Relaxed crystal structures

VFe2Zn (Fm-3m), relaxed in r2SCAN:
{"group": "Fm-3m", "cell": {"a": 5.875}, "sites": [["Fe", "8c", 0.25, 0.25, 0.25], ["V", "4b", 0.5, 0.5, 0.5], ["Zn", "4a", 0, 0, 0]]}
